Relaxed structures from a DFT study of an extra N atom in amorphous Ta36Si14N50

They can include metastable forms, forms that only their symmetry keeps from distorting, and reference structures, such as a clean host or a free molecule. Many lattices were held, and may come from another functional. Learned potentials proposed many of the starting structures, and made any amorphous part.

A cell of the glass with one added N atom (57 N, 16 Si and 40 Ta atoms), relaxed in r2SCAN:
113
Lattice="11.0577 0.0484 -0.0249 0.0486 11.1863 -0.1734 -0.0242 -0.1724 11.2624" pbc="T T T"
Si 7.661 10.591 -0.055
N 10.219 1.55 0.142
N 8.026 6.018 0.147
N 4.242 5.947 0.212
N 1.915 1.304 0.323
Ta 10.285 10.491 0.338
Ta 6.017 1.537 0.409
N 1.811 4.091 0.405
Ta 9.762 7.306 0.478
N 3.724 8.715 0.632
N 7.437 2.995 0.753
N 1.264 9.791 0.82
Si 2.596 2.738 1.113
N 4.345 2.689 1.137
Si 8.086 4.565 1.124
Ta 5.331 10.021 1.266
N 9.706 3.976 1.537
N 6.304 8.08 1.661
Ta 8.926 1.85 1.91
Ta 4.486 7.09 1.908
N 9.998 9.009 1.9
N 3.483 10.971 1.932
Ta 5.218 4.261 2.125
Ta 7.926 9.236 2.183
Ta 2.527 8.927 2.306
Ta 1.469 0.367 2.421
N 7.079 5.04 2.414
N 10.009 6.481 2.467
Si 6.79 0.499 2.694
N 3.688 5.281 2.702
N 2.362 2.285 2.769
Si 10.257 10.851 2.799
Ta 4.445 1.356 3.036
Si 10.222 4.867 2.979
N 1.298 7.568 3.001
N 10.688 1.624 3.074
Si 10.667 7.919 3.103
Ta 6.767 6.679 3.473
N 0.766 4.506 3.742
N 8.116 2.546 3.843
Ta 2.194 5.947 3.758
N 8.001 8.17 3.831
N 5.16 3.329 3.879
Si 4.447 9.193 3.947
N 5.019 7.536 4.048
Ta 1.012 2.413 4.352
N 1.81 0.456 4.545
N 10.437 8.702 4.617
Si 8.882 3.937 4.736
Ta 9.354 1.175 4.792
N 4.549 0.958 5.09
Ta 6.454 2.041 5.172
Si 4.942 4.427 5.185
N 6.305 5.599 5.178
Ta 0.409 10.404 5.182
N 7.411 0.122 5.281
N 3.598 5.429 5.375
Ta 8.44 9.431 5.37
N 10.245 2.93 5.554
N 1.308 6.505 5.573
Ta 5.554 10.62 5.89
N 6.552 8.738 6.023
Ta 0.549 4.521 6.105
Ta 5.319 7.232 6.103
N 1.832 2.75 6.239
N 9.739 11.029 6.163
Ta 2.703 0.918 6.368
Ta 10.901 7.758 6.365
N 5.37 3.432 6.535
Si 2.67 6.199 6.577
Ta 7.285 4.498 6.73
N 7.905 2.597 7.006
N 3.538 7.595 7.011
N 1.312 10.907 7.045
Si 9.561 5.642 7.066
N 9.15 8.472 7.073
N 3.984 10.523 7.112
Ta 7.933 0.609 7.39
Ta 2.494 9.274 7.553
N 1.868 5.164 7.664
Ta 9.804 3.059 7.932
Ta 7.355 8.821 8.002
Ta 10.429 10.18 7.989
N 6.457 10.669 8.007
N 3.573 1.824 8.137
N 0.68 8.129 8.142
Ta 1.999 3.231 8.297
Si 6.342 6.411 8.397
Ta 5.127 3.368 8.578
N 9.446 0.872 8.671
N 6.599 4.725 8.908
Ta 0.372 5.933 8.934
Ta 4.747 0.398 8.99
N 0.55 2.321 9.331
N 5.659 7.728 9.349
Ta 8.595 5.364 9.384
N 3.533 4.111 9.451
N 2.899 9.128 9.45
N 6.051 1.903 9.555
N 0.542 10.579 9.814
N 8.96 3.434 9.863
Si 9.14 8.771 9.874
Ta 0.975 8.493 10.131
N 2.046 6.529 10.201
Ta 8.386 1.595 10.306
Ta 3.894 7.515 10.289
Si 0.561 1.023 10.452
Si 2.813 5.017 10.749
N 10.47 5.579 10.658
Ta 10.883 3.702 10.83
N 4.715 -0.135 10.918
Ta 7.088 7.631 10.924
Ta 2.838 10.459 11.015

A cell of the glass after its guest was taken out (56 N, 16 Si and 40 Ta atoms), relaxed in r2SCAN:
112
Lattice="11.0577 0.0484 -0.0249 0.0486 11.1863 -0.1734 -0.0242 -0.1724 11.2624" pbc="T T T"
Ta 2.879 10.587 -0.127
Si 7.653 10.592 -0.07
N 4.285 5.905 0.135
N 10.232 1.572 0.163
N 8.039 6.032 0.161
N 1.937 1.272 0.326
Ta 6.018 1.541 0.375
N 1.827 4.076 0.376
Ta 10.264 10.518 0.364
Ta 9.765 7.283 0.481
N 3.686 8.707 0.645
N 7.408 3.042 0.771
N 1.239 9.787 0.876
Si 2.6 2.725 1.099
N 4.348 2.694 1.125
Si 8.085 4.595 1.157
Ta 5.339 10.018 1.202
N 9.707 3.992 1.551
N 6.31 8.075 1.631
Ta 4.489 7.077 1.796
Ta 8.926 1.881 1.927
N 9.961 9.011 1.885
N 3.52 10.946 1.984
Ta 5.235 4.279 2.09
Ta 7.906 9.245 2.168
N 7.072 5.104 2.45
Ta 2.584 8.926 2.384
Ta 1.44 0.338 2.452
N 10.015 6.494 2.456
Si 6.785 0.508 2.656
N 3.729 5.331 2.71
N 2.363 2.274 2.756
Si 10.209 10.904 2.837
Ta 4.444 1.363 3.011
Si 10.258 4.888 2.985
N 1.274 7.593 2.968
N 10.694 1.637 3.087
Si 10.653 7.944 3.088
Ta 6.689 6.768 3.445
N 0.806 4.557 3.756
Ta 2.263 6.054 3.779
N 7.985 8.184 3.825
N 8.108 2.564 3.854
N 5.155 3.344 3.862
Si 4.467 8.634 4.096
Ta 1.034 2.444 4.339
N 1.797 0.448 4.553
N 10.425 8.71 4.614
Si 8.875 3.978 4.723
Ta 9.368 1.234 4.85
N 4.551 0.907 5.049
N 6.247 5.696 5.146
Ta 6.44 2.048 5.157
Si 4.946 4.465 5.156
Ta 0.389 10.42 5.194
N 7.376 0.132 5.34
N 3.64 5.514 5.409
Ta 8.443 9.438 5.361
N 10.26 2.971 5.547
N 1.327 6.531 5.6
Ta 5.507 10.525 5.805
N 6.601 8.69 6.007
Ta 0.566 4.532 6.097
N 1.847 2.751 6.229
Ta 5.295 7.238 6.185
N 9.72 11.047 6.178
Ta 2.71 0.899 6.352
Ta 10.915 7.772 6.366
N 5.361 3.451 6.498
Si 2.668 6.206 6.629
Ta 7.278 4.539 6.712
N 7.905 2.615 6.962
N 1.337 10.896 7.036
Si 9.567 5.652 7.066
N 9.157 8.475 7.07
N 3.989 10.476 7.078
N 3.527 7.546 7.203
Ta 7.88 0.629 7.423
Ta 2.473 9.253 7.584
N 1.859 5.133 7.665
Ta 9.786 3.047 7.936
Ta 7.36 8.783 7.992
Ta 10.367 10.174 8.012
N 6.449 10.604 7.963
N 3.581 1.782 8.137
N 0.658 8.117 8.164
Ta 2.007 3.196 8.288
Si 6.353 6.378 8.418
Ta 5.151 3.35 8.535
N 9.424 0.903 8.654
Ta 4.815 0.382 8.942
N 6.605 4.692 8.925
Ta 0.383 5.933 8.94
N 0.561 2.299 9.333
N 5.662 7.725 9.326
N 3.549 4.077 9.414
Ta 8.591 5.368 9.392
N 6.151 1.857 9.457
N 2.884 9.233 9.483
N 0.461 10.575 9.828
N 8.966 3.438 9.857
Si 9.121 8.781 9.896
Ta 0.962 8.526 10.139
N 2.059 6.526 10.18
Ta 3.88 7.534 10.247
Ta 8.378 1.607 10.338
Si 0.565 1.012 10.467
Si 2.832 4.999 10.705
N 10.483 5.58 10.654
Ta 10.879 3.692 10.821
N 4.722 -0.121 10.857
Ta 7.068 7.632 10.89

A cell of the glass after its guest was taken out (56 N, 16 Si and 40 Ta atoms), relaxed in r2SCAN:
112
Lattice="11.0577 0.0484 -0.0249 0.0486 11.1863 -0.1734 -0.0242 -0.1724 11.2624" pbc="T T T"
Ta 2.782 10.651 -0.064
N 4.181 5.971 0.005
N 8.046 5.989 0.116
Si 7.621 10.496 0.075
N 1.915 1.337 0.202
N 10.174 1.582 0.156
N 1.818 4.113 0.37
Ta 10.219 10.573 0.376
Ta 6.038 1.463 0.506
Ta 9.783 7.359 0.528
N 3.623 8.626 0.616
N 1.118 9.864 0.828
N 7.42 3.034 0.886
Si 2.602 2.731 1.057
N 4.342 2.7 1.083
Si 8.14 4.606 1.153
Ta 5.25 9.97 1.213
N 6.122 8.014 1.401
N 9.78 4.052 1.545
Ta 4.468 6.929 1.664
N 9.855 9.04 1.919
N 3.418 10.964 1.925
Ta 9.011 1.871 1.991
Ta 5.406 4.087 2.149
Ta 2.312 8.657 2.29
Ta 7.733 8.786 2.258
N 7.173 5.162 2.497
Ta 1.318 0.285 2.552
N 10.025 6.568 2.615
Si 6.843 0.3 2.677
N 2.375 2.235 2.712
N 3.976 5.281 2.755
Si 9.283 10.658 2.765
Ta 4.482 1.333 2.937
Si 10.415 4.938 2.934
Si 10.949 8.076 3.045
N 10.779 1.754 3.13
N 1.058 9.735 3.382
N 0.898 4.612 3.724
Ta 2.45 6.126 3.749
N 8.19 2.553 3.931
N 5.233 3.275 3.922
Ta 8.019 5.975 4.026
N 7.882 7.899 3.978
Si 4.13 8.597 4.063
Ta 1.13 2.513 4.3
N 1.786 0.559 4.648
N 10.377 8.653 4.618
Ta 9.424 1.126 4.776
Si 9.003 3.809 4.862
N 4.569 0.876 5.041
N 6.302 5.676 5.145
Ta 6.45 2 5.177
Si 4.998 4.447 5.168
Ta 0.432 10.331 5.224
N 7.384 0.091 5.298
Ta 8.444 9.419 5.253
N 3.705 5.512 5.411
N 1.389 6.58 5.533
N 10.363 2.903 5.579
Ta 5.484 10.512 5.818
Ta 5.278 7.233 6.024
N 6.562 8.703 5.982
Ta 0.581 4.595 6.066
N 1.932 2.797 6.232
N 9.73 11.038 6.178
Ta 10.913 7.748 6.331
Ta 2.747 0.896 6.378
N 5.375 3.426 6.523
Si 2.696 6.22 6.601
Ta 7.3 4.513 6.742
N 7.924 2.608 6.957
Si 9.543 5.677 6.998
N 9.131 8.474 7.033
N 1.364 10.845 7.04
N 4.011 10.492 7.135
N 3.571 7.535 7.227
Ta 7.881 0.617 7.363
N 1.873 5.14 7.611
Ta 2.485 9.224 7.607
Ta 9.814 3.127 7.891
Ta 7.352 8.748 7.96
Ta 10.358 10.137 7.972
N 6.49 10.583 7.972
N 0.649 8.143 8.145
N 3.583 1.769 8.198
Ta 2.005 3.213 8.271
Si 6.256 6.396 8.369
Ta 5.139 3.342 8.544
N 9.339 0.84 8.716
N 6.568 4.725 8.914
Ta 0.379 5.942 8.856
Ta 4.876 0.393 8.983
N 0.492 2.337 9.275
Ta 8.578 5.374 9.34
N 5.645 7.765 9.32
N 3.537 4.106 9.372
N 6.199 1.859 9.48
N 2.799 9.306 9.516
N 0.382 10.602 9.804
N 8.95 3.444 9.861
Si 9.111 8.821 9.917
N 2.015 6.561 10.053
Ta 3.806 7.569 10.13
Ta 0.836 8.551 10.194
Ta 8.325 1.654 10.276
Si 0.495 1.046 10.406
Si 2.743 5.022 10.615
N 10.451 5.624 10.585
Ta 10.896 3.767 10.776
Ta 7.097 7.567 10.828
N 4.686 -0.146 10.865

A cell of the glass after its guest was taken out (56 N, 16 Si and 40 Ta atoms), relaxed in r2SCAN:
112
Lattice="11.0577 0.0484 -0.0249 0.0486 11.1863 -0.1734 -0.0242 -0.1724 11.2624" pbc="T T T"
Ta 2.702 10.664 -0.14
N 4.181 6.05 0.018
N 7.999 5.986 0.107
Si 7.654 10.567 0.053
N 1.895 1.368 0.246
N 10.17 1.552 0.164
N 1.823 4.133 0.386
Ta 9.71 7.387 0.41
Ta 10.249 10.506 0.382
Ta 6.038 1.504 0.475
N 3.644 8.728 0.508
N 7.428 3.029 0.87
N 1.151 9.858 0.928
N 4.359 2.732 1.137
Si 2.601 2.753 1.085
Si 8.119 4.603 1.15
Ta 5.252 10.068 1.176
N 6.163 8.099 1.424
N 9.757 4.023 1.553
Ta 4.485 7.115 1.646
N 9.906 8.923 1.874
N 3.404 10.965 1.932
Ta 9.006 1.876 1.969
Ta 5.317 4.184 2.195
Ta 7.787 8.916 2.22
Ta 2.508 8.901 2.268
N 7.128 5.146 2.483
Ta 1.285 0.35 2.597
Si 6.852 0.356 2.686
N 2.387 2.249 2.737
N 3.971 5.428 2.742
N 9.828 6.448 2.663
N 1.243 7.478 2.816
Si 9.56 10.665 2.817
Ta 4.437 1.309 2.974
Si 10.398 4.864 2.975
N 10.775 1.832 3.12
Si 10.678 7.889 3.062
N 0.847 4.574 3.814
Ta 2.623 6.417 3.848
N 8.182 2.563 3.935
N 5.194 3.311 3.933
N 7.876 7.947 3.919
Ta 7.977 6.006 3.996
Si 4.005 8.672 4.242
Ta 1.123 2.574 4.315
N 1.791 0.517 4.603
N 10.458 8.692 4.556
Ta 9.453 1.172 4.76
Si 8.996 3.839 4.87
N 4.581 0.873 5.044
Ta 6.464 2.018 5.177
Si 4.988 4.444 5.223
N 6.281 5.693 5.15
Ta 8.439 9.458 5.218
Ta 0.492 10.343 5.159
N 7.395 0.114 5.272
N 3.704 5.482 5.523
N 10.352 2.921 5.607
N 1.411 6.593 5.606
N 6.554 8.72 5.933
Ta 5.502 10.532 5.867
Ta 0.585 4.603 6.083
Ta 5.273 7.218 6.068
N 9.781 11.046 6.113
N 1.903 2.792 6.261
Ta 10.905 7.769 6.312
Ta 2.708 0.905 6.38
N 5.388 3.405 6.547
Ta 7.294 4.513 6.733
Si 2.694 6.2 6.694
N 7.932 2.595 6.957
Si 9.537 5.688 7.002
N 9.138 8.52 6.995
N 3.996 10.525 7.148
N 1.308 10.904 7.053
Ta 7.931 0.612 7.35
N 3.571 7.479 7.397
Ta 2.509 9.215 7.521
N 1.829 5.14 7.679
Ta 9.813 3.144 7.886
Ta 7.337 8.766 7.909
Ta 10.469 10.2 7.901
N 6.481 10.626 7.937
N 0.636 8.195 8.114
N 3.57 1.781 8.209
Ta 1.992 3.216 8.302
Si 6.277 6.426 8.355
Ta 5.128 3.36 8.572
N 9.367 0.784 8.718
N 6.551 4.744 8.905
Ta 0.317 5.948 8.891
Ta 4.849 0.41 8.994
N 0.483 2.343 9.299
Ta 8.56 5.349 9.341
N 5.676 7.81 9.308
N 3.522 4.128 9.403
N 2.816 9.343 9.428
N 6.159 1.883 9.508
N 8.955 3.424 9.865
Si 9.087 8.878 9.856
N 0.476 10.608 9.853
Ta 3.809 7.599 10.049
N 1.966 6.594 10.127
Ta 0.892 8.533 10.101
Ta 8.339 1.611 10.291
Si 0.496 1.063 10.434
N 10.421 5.606 10.616
Si 2.754 5.069 10.655
Ta 10.888 3.763 10.805
Ta 7.099 7.585 10.833
N 4.638 -0.091 10.882

A cell of the glass after its guest was taken out (56 N, 16 Si and 40 Ta atoms), relaxed in r2SCAN:
112
Lattice="11.0577 0.0484 -0.0249 0.0486 11.1863 -0.1734 -0.0242 -0.1724 11.2624" pbc="T T T"
Ta 2.886 10.555 -0.111
Si 7.636 10.609 0.042
N 10.22 1.577 0.122
N 4.194 5.962 0.091
N 8.027 6.027 0.143
N 1.945 1.294 0.252
Ta 10.215 10.542 0.28
N 1.798 4.112 0.365
Ta 6.02 1.53 0.464
Ta 9.768 7.354 0.496
N 3.63 8.667 0.693
N 7.354 3.103 0.838
N 1.169 9.851 0.759
Si 2.6 2.759 1.05
N 4.334 2.744 1.099
Si 8.119 4.627 1.169
Ta 5.291 10.038 1.198
N 9.744 4.006 1.555
N 6.185 8.13 1.607
Ta 4.498 7.053 1.712
Ta 8.93 1.843 1.875
N 9.878 9.008 1.89
N 3.472 10.948 1.982
Ta 5.368 4.163 2.144
Ta 7.815 9.064 2.242
Ta 2.258 8.767 2.323
Ta 1.503 0.41 2.365
N 7.17 5.18 2.528
N 9.996 6.516 2.619
Si 6.832 0.435 2.662
N 2.331 2.302 2.708
Si 10.227 10.681 2.746
N 3.977 5.352 2.781
Ta 4.494 1.366 2.972
Si 10.383 4.886 2.958
Si 10.915 7.986 3.043
N 10.717 1.467 3.11
N 0.777 9.969 3.243
N 0.855 4.554 3.76
Ta 2.454 6.164 3.766
N 8.14 2.501 3.852
N 5.216 3.285 3.902
N 7.895 8.003 3.892
Ta 8.017 6.052 4.036
Si 3.918 8.607 4.18
Ta 1.018 2.433 4.337
N 1.799 0.563 4.625
N 10.409 8.615 4.633
Ta 9.247 0.958 4.676
Si 8.945 3.751 4.787
N 4.571 0.859 5.041
N 6.29 5.678 5.132
Ta 6.438 1.984 5.168
Si 4.994 4.435 5.165
N 7.359 0.031 5.301
Ta 0.421 10.308 5.267
N 3.68 5.464 5.419
Ta 8.457 9.35 5.359
N 10.284 2.83 5.518
N 1.365 6.528 5.539
Ta 5.503 10.496 5.848
Ta 5.253 7.208 6.013
N 6.547 8.669 5.998
Ta 0.548 4.55 6.057
N 1.876 2.765 6.218
N 9.736 10.978 6.168
Ta 2.749 0.893 6.351
Ta 10.926 7.72 6.351
N 5.376 3.421 6.517
Si 2.676 6.182 6.605
Ta 7.304 4.493 6.726
N 7.906 2.594 6.974
Si 9.544 5.648 7.019
N 1.396 10.85 7.024
N 9.127 8.394 7.071
N 4.008 10.497 7.138
N 3.555 7.51 7.19
Ta 7.919 0.602 7.366
N 1.837 5.122 7.618
Ta 2.495 9.208 7.573
Ta 9.791 3.085 7.894
Ta 7.348 8.747 7.992
Ta 10.324 10.114 8.012
N 6.492 10.605 7.974
N 3.585 1.792 8.162
N 0.648 8.148 8.163
Ta 1.996 3.207 8.268
Si 6.252 6.407 8.362
Ta 5.122 3.368 8.546
N 9.381 0.869 8.673
N 6.564 4.744 8.898
Ta 0.359 5.946 8.901
Ta 4.879 0.418 8.958
N 0.529 2.315 9.292
N 5.659 7.774 9.324
N 3.519 4.109 9.397
Ta 8.569 5.388 9.358
N 6.146 1.904 9.489
N 2.831 9.253 9.49
N 8.958 3.451 9.838
N 0.413 10.577 9.762
Si 9.051 8.789 9.912
N 2.038 6.554 10.094
Ta 3.869 7.565 10.218
Ta 0.885 8.514 10.18
Ta 8.335 1.644 10.324
Si 0.543 1.011 10.411
N 10.453 5.596 10.623
Si 2.763 5.031 10.657
N 4.7 -0.092 10.849
Ta 10.873 3.718 10.787
Ta 7.034 7.613 10.921

A cell of the glass with one added N atom (57 N, 16 Si and 40 Ta atoms), relaxed in r2SCAN:
113
Lattice="10.7636 0.2143 0.0063 0.2083 11.085 0.1058 0.0055 0.1071 11.3319" pbc="T T T"
N 2.888 5.894 0.14
N 0.545 8.491 0.143
N 0.177 1.345 0.248
N 4.593 3.717 0.161
Ta 1.227 4.817 0.188
Si 8.206 5.683 0.189
N 5.545 0.996 0.52
Ta 2.228 1.845 0.461
Ta 4.453 7.156 0.467
N 2.522 10.665 0.671
Ta 9.232 8.225 0.946
N 9.216 10.394 0.88
Ta 0.52 10.376 0.994
Si 8.211 2.219 1.541
N 1.376 3.38 1.613
Si 9.955 5.857 1.743
Si 4.635 4.239 1.782
N 5.365 5.788 1.853
Ta 6.217 8.937 1.859
N 3.062 8.022 2.024
N 3.423 1.589 2.112
Ta 1.024 7.506 2.121
Si 2.907 9.773 2.233
N 4.651 10.18 2.17
Ta 10.697 2.248 2.36
Ta 5.456 0.804 2.507
Ta 7.349 6.286 2.498
N 8.09 8.564 2.712
N 5.476 3.073 2.826
Ta 8.875 10.899 2.847
Si 7.086 3.668 2.87
N 3.439 4.691 2.991
Ta 1.361 4.739 3.231
Ta 4.057 6.73 3.209
Si 2.319 1.077 3.339
Si 9.027 4.631 3.784
N 10.006 1.084 3.917
N 5.823 7.691 3.885
Ta 9.643 7.841 3.924
Ta 0.838 10.306 3.865
N 10.516 3.852 3.992
N 7.041 0.404 4.113
N 2.067 2.664 4.184
Ta 4.025 3.123 4.303
N 7.978 3.304 4.322
N 8.485 6.142 4.412
N 4.354 1.113 4.548
Ta 7.159 9.33 4.501
N 9.46 9.8 4.561
Ta 1.579 7.269 5.047
Ta 8.519 1.642 5.209
N 1.617 5.178 5.245
N 3.651 7.004 5.237
Si 5.07 7.93 5.529
N 1.85 9.407 5.493
N 5.224 9.69 5.58
Ta 0.953 3.231 5.709
Ta 5.982 0.56 5.948
N 4.34 4.165 5.866
N 10.496 7.595 5.863
Ta 3.365 10.892 5.859
Ta 8.698 6.351 6.438
N 1.831 1.252 6.478
N 10.043 2.289 6.545
Ta 9.337 9.318 6.549
N 6.895 2.282 6.612
N 7.194 5.008 6.762
Ta 2.945 5.571 6.839
N 8.168 11.093 6.969
N 10.05 5.034 7.215
N 5.389 7.46 7.194
Ta 6.775 9.142 7.248
Si 0.342 0.917 7.28
N 4.312 0.913 7.329
Ta 5.674 3.719 7.26
Si 1.561 9.3 7.263
N 2.058 3.71 7.449
Ta 8.498 3.501 7.538
N 10.897 10.558 7.486
N 3.204 9.659 7.59
Ta 0.392 6.687 7.833
Si 7.938 1.049 8.303
Ta 2.859 1.985 8.339
Ta 6.503 6.217 8.316
Si 8.567 7.809 8.548
N 2.904 6.545 8.622
Si 5.406 10.915 8.579
N 1.053 8.479 8.707
Ta 4.308 8.519 8.736
N 0.832 1.456 8.842
N 4.383 3.324 8.776
Ta 0.578 4.124 8.777
N 6.955 3.913 9.11
N 6.452 0.821 9.244
N 9.64 3.331 9.514
N 9.088 0.514 9.604
Ta 10.335 9.735 9.614
Ta 3.932 5.14 9.8
N 0.476 5.884 9.79
Si 10.301 1.742 9.991
N 5.419 6.554 10.058
N 3.596 1.318 10.197
N 8.875 8.586 10.197
N 1.976 3.523 10.253
Si 8.183 3.827 10.338
Ta 1.837 7.456 10.306
Ta 5.497 2.536 10.361
Ta 6.957 7.893 10.595
N 3.54 8.721 10.585
N 7.615 2.462 11.221
N 6.296 9.789 11.197
Ta 4.389 10.667 11.158
Ta 7.573 11.324 11.322

A cell of the glass after its guest was taken out (56 N, 16 Si and 40 Ta atoms), relaxed in r2SCAN:
112
Lattice="10.7636 0.2143 0.0063 0.2083 11.085 0.1058 0.0055 0.1071 11.3319" pbc="T T T"
N 2.945 5.873 0.087
N 0.587 8.485 0.125
N 0.221 1.326 0.228
N 4.603 3.703 0.184
Ta 1.224 4.874 0.241
Si 8.275 5.677 0.25
N 5.499 0.991 0.542
Ta 2.234 1.846 0.498
Ta 4.531 7.131 0.484
N 2.569 10.686 0.687
Ta 9.264 8.251 0.923
Ta 0.548 10.381 0.947
N 9.22 10.38 0.863
Si 8.165 2.257 1.582
N 1.277 3.343 1.614
Si 4.631 4.218 1.824
Ta 6.209 8.989 1.821
N 5.338 5.779 1.885
Si 9.952 5.938 1.888
N 3.122 7.988 1.904
Ta 1.058 7.584 2.123
N 3.363 1.657 2.235
Si 2.935 9.752 2.226
N 4.652 10.199 2.211
Ta 10.575 2.17 2.353
Ta 7.266 6.379 2.503
Ta 5.431 0.842 2.572
N 8.073 8.576 2.656
Ta 8.887 10.885 2.826
N 5.47 3.107 2.901
N 3.349 4.693 2.955
Si 7.145 3.644 3.077
Ta 1.2 4.662 3.25
Ta 3.964 6.71 3.235
Si 2.169 1.16 3.408
N 10.075 3.543 3.824
N 5.729 7.745 3.842
Ta 0.873 10.229 3.839
Ta 9.634 7.819 3.92
N 10.09 0.928 3.975
Si 8.969 4.885 4.021
N 7.117 0.466 4.083
N 1.86 2.71 4.301
Ta 3.821 3.125 4.307
N 8.106 6.416 4.428
Ta 7.147 9.339 4.461
N 4.438 1.15 4.58
N 9.393 9.723 4.563
Ta 8.657 2.079 4.812
Ta 1.578 7.365 5.023
N 1.615 5.281 5.198
N 3.619 7.004 5.255
Si 5.056 7.915 5.518
N 1.854 9.423 5.52
N 5.293 9.677 5.627
Ta 0.313 3.743 5.697
Ta 3.438 10.904 5.83
Ta 6.135 0.518 5.904
N 4.327 4.128 5.872
N 10.461 7.562 5.889
N 7.092 2.35 6.322
Ta 8.768 6.198 6.331
N 10.02 2.228 6.487
Ta 9.346 9.457 6.545
N 1.981 0.974 6.648
N 7.198 4.963 6.749
Ta 2.858 5.453 6.793
Si 0.38 0.945 7.241
Ta 5.706 3.645 7.177
N 5.435 7.397 7.16
Ta 6.811 9.076 7.21
N 8.131 10.965 7.179
N 4.485 0.911 7.301
N 10.122 4.977 7.307
Si 1.609 9.333 7.292
N 2 3.605 7.359
Ta 8.527 3.427 7.519
N 10.927 10.573 7.547
N 3.279 9.569 7.575
Ta 0.429 6.663 7.832
Ta 2.918 1.932 8.27
Ta 6.549 6.158 8.288
Si 7.996 1.023 8.384
Si 8.619 7.697 8.51
N 2.964 6.49 8.592
Si 5.469 10.878 8.583
N 4.402 3.338 8.736
N 1.071 8.434 8.699
Ta 4.369 8.467 8.708
N 0.822 1.577 8.8
Ta 0.674 4.021 8.819
N 6.989 3.887 9.07
N 6.469 0.837 9.266
N 9.648 3.334 9.539
N 9.125 0.522 9.664
Ta 10.409 9.745 9.665
Ta 3.992 5.138 9.789
N 0.53 5.85 9.799
Si 10.325 1.757 9.991
N 5.481 6.527 10.051
N 8.922 8.593 10.121
N 3.562 1.329 10.178
N 1.977 3.553 10.335
Si 8.182 3.828 10.346
Ta 1.914 7.472 10.314
Ta 5.482 2.524 10.367
Ta 7.02 7.866 10.587
N 3.588 8.708 10.56
Ta 4.407 10.673 11.114
N 6.346 9.798 11.165
Ta 7.366 0.272 11.255
N 7.551 2.506 11.256

A cell of the glass with one added N atom (57 N, 16 Si and 40 Ta atoms), relaxed in r2SCAN:
113
Lattice="10.7636 0.2143 0.0063 0.2083 11.085 0.1058 0.0055 0.1071 11.3319" pbc="T T T"
N 0.633 8.519 0.142
N 0.219 1.308 0.203
N 4.628 3.748 0.178
Si 8.261 5.677 0.24
N 2.885 5.929 0.174
Ta 1.146 4.935 0.262
N 5.526 1.022 0.49
Ta 2.217 1.912 0.473
Ta 4.533 7.164 0.5
Ta 9.303 8.26 0.91
N 9.229 10.384 0.855
N 2.626 10.726 0.856
Ta 0.576 10.392 0.983
Si 8.135 2.24 1.542
N 1.205 3.389 1.593
Ta 6.324 9.007 1.704
Si 4.592 4.22 1.835
N 5.3 5.798 1.924
Si 9.942 5.936 1.893
N 3.473 1.849 2.104
Ta 1.085 7.572 2.146
N 3.206 8.121 2.169
N 4.844 10.283 2.241
Ta 10.545 2.154 2.339
Si 3.159 9.867 2.326
Ta 5.537 0.97 2.532
Ta 7.239 6.397 2.486
N 8.071 8.441 2.639
Ta 8.858 10.895 2.797
N 5.491 3.176 2.933
N 3.312 4.678 2.969
Si 2.165 1.332 3.1
Si 7.183 3.615 3.078
Ta 1.175 4.673 3.269
Ta 3.945 6.666 3.313
N 10.061 3.506 3.819
N 2.641 10.788 3.77
N 5.741 7.692 3.898
Ta 9.613 7.698 3.911
Ta 0.606 10.076 3.855
N 10.106 0.889 4.019
Si 8.981 4.863 4.037
N 7.112 0.416 4.057
N 1.88 2.636 4.266
Ta 3.846 3.104 4.346
N 8.057 6.33 4.439
Ta 7.126 9.292 4.457
N 9.322 9.647 4.521
N 4.527 1.196 4.596
Ta 8.66 2.072 4.823
Ta 1.547 7.309 5.058
N 1.641 5.231 5.218
N 3.609 6.991 5.303
Si 5.059 7.873 5.564
N 1.759 9.309 5.576
N 5.297 9.645 5.634
Ta 0.312 3.721 5.708
Ta 3.453 10.845 5.788
Ta 6.13 0.522 5.868
N 4.301 4.1 5.909
N 10.417 7.532 5.903
N 7.068 2.335 6.275
Ta 8.734 6.149 6.356
N 10.019 2.224 6.478
Ta 9.358 9.449 6.525
N 1.967 0.906 6.565
N 7.112 4.963 6.706
Ta 2.845 5.396 6.824
N 8.148 10.965 7.146
Si 0.386 0.948 7.224
Ta 5.74 3.616 7.211
N 5.461 7.391 7.205
Ta 6.83 9.069 7.209
N 4.489 0.901 7.292
N 1.984 3.552 7.345
N 10.132 4.971 7.303
Si 1.602 9.365 7.317
Ta 8.509 3.447 7.483
N 3.288 9.559 7.571
N 10.916 10.588 7.584
Ta 0.4 6.63 7.825
Ta 2.956 1.904 8.233
Si 7.997 1.029 8.35
Ta 6.582 6.128 8.352
Si 8.642 7.678 8.507
N 2.965 6.506 8.607
Si 5.478 10.871 8.577
N 4.34 3.368 8.742
N 1.05 8.415 8.668
Ta 4.376 8.452 8.736
N 0.838 1.585 8.78
Ta 0.687 3.999 8.818
N 6.951 3.903 9.077
N 6.468 0.866 9.23
N 9.651 3.33 9.518
N 9.122 0.52 9.643
Ta 10.414 9.75 9.661
N 0.51 5.87 9.796
Ta 3.941 5.154 9.861
Si 10.328 1.754 9.965
N 5.447 6.581 10.067
N 8.956 8.561 10.126
N 3.512 1.341 10.172
Ta 5.481 2.565 10.333
Si 8.192 3.845 10.314
Ta 1.932 7.491 10.277
N 1.959 3.621 10.359
Ta 7.031 7.888 10.573
N 3.573 8.744 10.611
N 6.338 9.839 11.09
Ta 4.422 10.706 11.11
Ta 7.381 0.295 11.213
N 7.557 2.522 11.215
